Relaxed structures: Pnma NiSi(011) on I4/mcm Mo2B(211)

3 cells of NiSi(011) on 3 of Mo2B(211), with [11-1] along [11-3]; the film is strained by +3.3% and −3.1% in the plane and −0.5% along its normal. The learned potential PET-MAD placed the film on the substrate, for up to three pairs of terminations. DFT then relaxed up to 6 Å on each side of the interface, with the rest of the substrate held and the rest of the film rigid, and the same atoms of each slab alone.

The interface (36 B, 72 Mo, 60 Ni and 60 Si atoms), relaxed in r2SCAN+rVV10:
228
Lattice="3.7016 7.242 0 -10.0325 7.242 0 0 0 40.32" pbc="T T F"
B -3.624 3.381 7.272
B 0.954 3.381 7.272
B -4.5 10.623 7.272
Mo -1.342 3.886 7.545
Mo -5.795 6.933 7.457
Mo -1.217 6.933 7.457
Mo 3.361 6.933 7.457
Mo -6.797 11.128 7.545
Mo -2.219 11.128 7.545
Mo -7.905 8.633 7.691
Mo -3.327 8.633 7.691
Mo 1.251 8.633 7.691
B -0.086 2.003 7.776
B -5.54 9.245 7.776
B -0.962 9.245 7.776
Mo -3.577 5.619 7.882
Mo 1.001 5.619 7.882
Mo -4.453 12.861 7.882
B -7.086 7.12 9.335
B -2.508 7.12 9.335
B 2.07 7.12 9.335
Mo -3.668 3.437 9.512
Mo 0.91 3.437 9.512
Mo -4.545 10.679 9.512
Mo -5.855 5.149 9.739
Mo -1.277 5.149 9.739
Mo -9.331 7.688 9.684
Mo -4.753 7.688 9.684
Mo -0.175 7.688 9.684
Mo -6.732 12.391 9.739
Mo -1.42 2.196 10.06
Mo -6.875 9.438 10.06
Mo -2.297 9.438 10.06
B -3.527 5.734 10.21
B 1.051 5.734 10.21
B -4.404 12.976 10.21
B -4.941 3.786 11.466
B -0.363 3.786 11.466
B -5.818 11.028 11.466
Mo -7.013 7.222 11.623
Mo -2.435 7.222 11.623
Mo 2.143 7.222 11.623
Mo -2.599 4.218 11.927
Mo 1.979 4.218 11.927
Mo -3.475 11.46 11.927
Mo 0.796 1.82 11.96
Mo -4.659 9.062 11.96
Mo -0.081 9.062 11.96
Mo -4.757 6.054 12.312
Mo -0.179 6.054 12.312
Mo -5.634 13.296 12.312
B -1.493 2.159 12.488
B -6.948 9.401 12.488
B -2.37 9.401 12.488
B -8.182 7.692 13.585
B -3.604 7.692 13.585
B 0.974 7.692 13.585
Mo -4.918 3.797 13.761
Mo -0.34 3.797 13.761
Mo -5.795 11.039 13.761
Mo -0.416 0.793 14.12
Mo -5.881 8.044 14.133
Mo -1.298 8.038 14.11
Mo -7.101 5.642 14.182
Mo -2.538 5.646 14.159
Mo 2.047 5.647 14.152
Mo -2.645 2.624 14.479
Mo -8.086 9.874 14.494
Mo -3.518 9.88 14.531
B -4.783 6.044 14.649
B -0.216 6.026 14.648
B -5.65 13.28 14.647
B -1.542 4.196 15.789
B -7.005 11.434 15.829
B -2.445 11.424 15.912
Mo 0.894 7.641 15.975
Mo -8.235 7.657 15.985
Mo -3.687 7.66 16.003
Mo -0.363 2.195 16.336
Mo 0.781 4.649 16.3
Mo -3.799 4.669 16.318
Mo -4.702 11.88 16.331
Mo -5.846 9.456 16.393
Mo -1.283 9.465 16.365
Mo -1.433 6.494 16.614
Mo 3.177 6.452 16.635
B -2.565 2.716 16.735
Mo -5.97 6.442 16.67
B -8.074 9.931 16.815
B -3.528 9.967 16.899
B -9.508 7.939 18.041
Mo -1.459 4.304 18.082
B -4.905 7.979 18.058
B -0.371 7.964 18.075
Mo -7.036 11.488 18.16
Mo -2.437 11.492 18.277
Mo 1.967 8.474 18.424
Mo -8.274 6.018 18.501
Mo 0.758 6.069 18.522
Mo -2.581 8.501 18.479
Mo -3.766 2.958 18.645
Mo -3.672 5.905 18.621
Mo -7.11 8.574 18.599
Mo 0.722 2.912 18.793
B -5.91 6.512 18.897
B 3.127 6.527 18.921
B -1.429 6.57 18.927
Mo -4.886 10.219 18.973
Ni -9.542 7.856 20.144
Si -4.262 7.793 20.155
Si -1.665 2.986 20.254
Si -6.027 12.412 20.328
Si 0.861 4.692 20.496
Si -1.497 9.703 20.454
Ni -1.43 5.269 20.588
Si -7.338 7.022 20.578
Ni -7.348 10.625 20.804
Ni -5.33 5.934 20.872
Ni 0.528 8.622 20.916
Ni 2.204 6.443 20.976
Ni -3.627 3.915 21.221
Ni -1.929 7.63 21.173
Ni -3.565 9.662 21.152
Ni -3.952 12.161 21.152
Ni 0.269 2.768 21.436
Ni -5.918 8.624 21.362
Si 0.014 6.608 21.898
Si -1.11 1.119 21.978
Si -3.224 5.96 21.969
Si -8.075 8.765 22.039
Si -5.403 10.696 22.069
Si -2.085 11.3 22.137
Si -7.547 11.886 22.843
Si -0.741 4.244 22.855
Si -8.613 6.423 22.853
Si -5.392 6.995 22.964
Si 0.401 9.52 22.971
Si -2.781 8.892 23.074
Ni 2.983 6.696 23.642
Ni -2.853 4.332 23.718
Ni -0.937 7.827 23.74
Ni -4.971 9.098 23.738
Ni 1.112 3.044 23.765
Ni -6.807 5.387 23.763
Ni -1.224 2.127 24.048
Ni 0.631 5.688 24.014
Ni -3.34 6.894 24.091
Ni -7.297 8.017 24.078
Ni -5.508 11.737 24.123
Ni -1.473 10.47 24.163
Si 1.133 7.722 24.848
Si -9.445 8.227 24.846
Si -4.723 5.296 24.884
Si -1.49 5.825 24.865
Si -6.881 10.101 24.857
Si -3.658 10.64 24.881
Si -2.221 3.49 25.785
Si 0.997 4.006 25.789
Si -6.925 6.42 25.789
Si -4.331 8.318 25.785
Si -1.114 8.834 25.789
Si -6.441 13.146 25.785
Ni -0.387 2.387 26.564
Ni -4.365 3.657 26.562
Ni 1.447 6.071 26.562
Ni -2.497 7.215 26.564
Ni -6.475 8.485 26.562
Ni -4.608 12.043 26.564
Ni -0.887 5.026 26.93
Ni -4.867 6.3 26.926
Ni -8.809 7.44 26.93
Ni 0.945 8.714 26.926
Ni -2.998 9.854 26.93
Ni -6.977 11.128 26.926
Si -6.248 4.678 27.7
Si -3.034 5.198 27.706
Si -0.436 7.092 27.7
Si 2.778 7.612 27.706
Si -8.359 9.506 27.7
Si -5.144 10.026 27.706
Si -3.726 2.862 28.609
Si -0.512 3.388 28.613
Si 2.086 5.276 28.609
Si -5.836 7.689 28.609
Si -2.622 8.216 28.613
Si -4.732 13.044 28.613
Ni -1.889 1.792 29.41
Ni -0.047 5.44 29.4
Ni -3.999 6.62 29.41
Ni -7.969 7.854 29.4
Ni -2.157 10.268 29.4
Ni -6.109 11.448 29.41
Ni 1.553 3.282 29.729
Ni -2.37 4.383 29.736
Ni -6.369 5.696 29.729
Ni 3.442 6.797 29.736
Ni -0.557 8.11 29.729
Ni -4.48 9.211 29.736
Si 0.196 1.63 30.447
Si -4.525 4.594 30.441
Si -1.915 6.458 30.447
Si 1.287 7.008 30.441
Si -6.636 9.422 30.441
Si -4.025 11.286 30.447
Si -1.836 2.854 31.519
Si 0.747 4.699 31.504
Si -7.175 7.113 31.504
Si -3.946 7.682 31.519
Si -1.363 9.527 31.504
Si -6.057 12.51 31.519
Ni -5.303 6.004 32.126
Ni 0.509 8.418 32.126
Ni -7.413 10.832 32.126
Ni -1.407 4.953 32.157
Ni -9.33 7.367 32.157
Ni -3.518 9.781 32.157
Ni 0.296 2.682 32.426
Ni -3.677 3.896 32.392
Ni 2.135 6.31 32.392
Ni -1.815 7.51 32.426
Ni -5.787 8.724 32.392
Ni -3.925 12.338 32.426
Si -1.135 1.127 33.137
Si -3.245 5.955 33.137
Si 0.025 6.428 33.135
Si -7.897 8.841 33.135
Si -5.355 10.783 33.137
Si -2.085 11.255 33.135

The strained slab of Pnma NiSi(011) alone (60 Ni and 60 Si atoms), relaxed in r2SCAN+rVV10:
120
Lattice="3.7016 7.242 0 -10.0325 7.242 0 0 0 25.92" pbc="T T F"
Si -2.067 2.711 6.492
Si 0.508 4.653 6.48
Si -7.414 7.067 6.48
Si -4.178 7.539 6.492
Si -1.603 9.481 6.48
Si -6.288 12.367 6.492
Ni -1.606 4.756 7.285
Ni -5.589 5.985 7.275
Ni -9.529 7.17 7.285
Ni 0.223 8.4 7.275
Ni -3.717 9.584 7.285
Ni -7.699 10.813 7.275
Ni 0.012 2.662 7.533
Ni -3.886 3.723 7.541
Ni 1.925 6.137 7.541
Ni -2.098 7.49 7.533
Ni -5.997 8.551 7.541
Ni -4.208 12.318 7.533
Si -1.332 0.99 8.169
Si -3.442 5.818 8.17
Si -0.232 6.372 8.172
Si -8.154 8.786 8.172
Si -5.553 10.646 8.17
Si -2.342 11.2 8.172
Si -0.763 4.061 9.229
Si -8.686 6.475 9.229
Si -5.489 7.042 9.233
Si -2.874 8.889 9.229
Si 0.323 9.456 9.233
Si -7.6 11.87 9.233
Ni 1.08 2.971 9.964
Ni -2.919 4.276 9.969
Ni -6.843 5.385 9.964
Ni 2.893 6.69 9.969
Ni -1.031 7.799 9.964
Ni -5.029 9.104 9.969
Ni -1.3 2.054 10.283
Ni 0.568 5.632 10.285
Ni -3.41 6.882 10.283
Ni -7.354 8.046 10.285
Ni -1.542 10.46 10.285
Ni -5.521 11.71 10.283
Si -4.783 5.272 11.08
Si -1.568 5.803 11.084
Si 1.029 7.686 11.08
Si -9.49 8.217 11.084
Si -6.894 10.1 11.08
Si -3.678 10.631 11.084
Si -2.252 3.469 12.004
Si 0.965 3.985 12.008
Si -6.957 6.399 12.008
Si -4.363 8.297 12.004
Si -1.145 8.813 12.008
Si -6.473 13.125 12.004
Ni -0.419 2.367 12.783
Ni -4.397 3.637 12.78
Ni 1.415 6.051 12.78
Ni -2.529 7.195 12.783
Ni -6.507 8.465 12.78
Ni -4.639 12.023 12.783
Ni -0.919 5.005 13.149
Ni -4.898 6.28 13.145
Ni -8.841 7.419 13.149
Ni 0.914 8.694 13.145
Ni -3.029 9.833 13.149
Ni -7.009 11.108 13.145
Si -6.28 4.657 13.919
Si -3.066 5.177 13.925
Si -0.468 7.071 13.919
Si 2.746 7.591 13.925
Si -8.391 9.485 13.919
Si -5.176 10.005 13.925
Si -3.758 2.841 14.828
Si -0.543 3.367 14.832
Si 2.054 5.255 14.828
Si -5.868 7.669 14.828
Si -2.654 8.195 14.832
Si -4.764 13.023 14.832
Ni -1.92 1.771 15.629
Ni -0.079 5.419 15.619
Ni -4.031 6.599 15.629
Ni -8.001 7.833 15.619
Ni -2.189 10.247 15.619
Ni -6.141 11.427 15.629
Ni 1.521 3.261 15.947
Ni -6.401 5.675 15.947
Ni -0.589 8.089 15.947
Ni -2.402 4.363 15.955
Ni 3.41 6.777 15.955
Ni -4.512 9.191 15.955
Si 0.164 1.609 16.666
Si -4.557 4.573 16.66
Si -1.946 6.437 16.666
Si 1.255 6.987 16.66
Si -6.668 9.401 16.66
Si -4.057 11.265 16.666
Si -1.868 2.834 17.738
Si 0.715 4.678 17.723
Si -7.207 7.092 17.723
Si -3.978 7.662 17.738
Si -1.395 9.506 17.723
Si -6.089 12.49 17.738
Ni -5.334 5.984 18.344
Ni 0.478 8.398 18.344
Ni -7.445 10.812 18.344
Ni -1.439 4.932 18.376
Ni -9.362 7.346 18.376
Ni -3.55 9.76 18.376
Ni 0.264 2.662 18.645
Ni -3.709 3.876 18.611
Ni 2.103 6.29 18.611
Ni -1.847 7.49 18.645
Ni -5.819 8.704 18.611
Ni -3.957 12.318 18.645
Si -1.167 1.106 19.356
Si -3.277 5.934 19.356
Si -0.007 6.407 19.354
Si -7.929 8.821 19.354
Si -5.387 10.762 19.356
Si -2.117 11.235 19.354
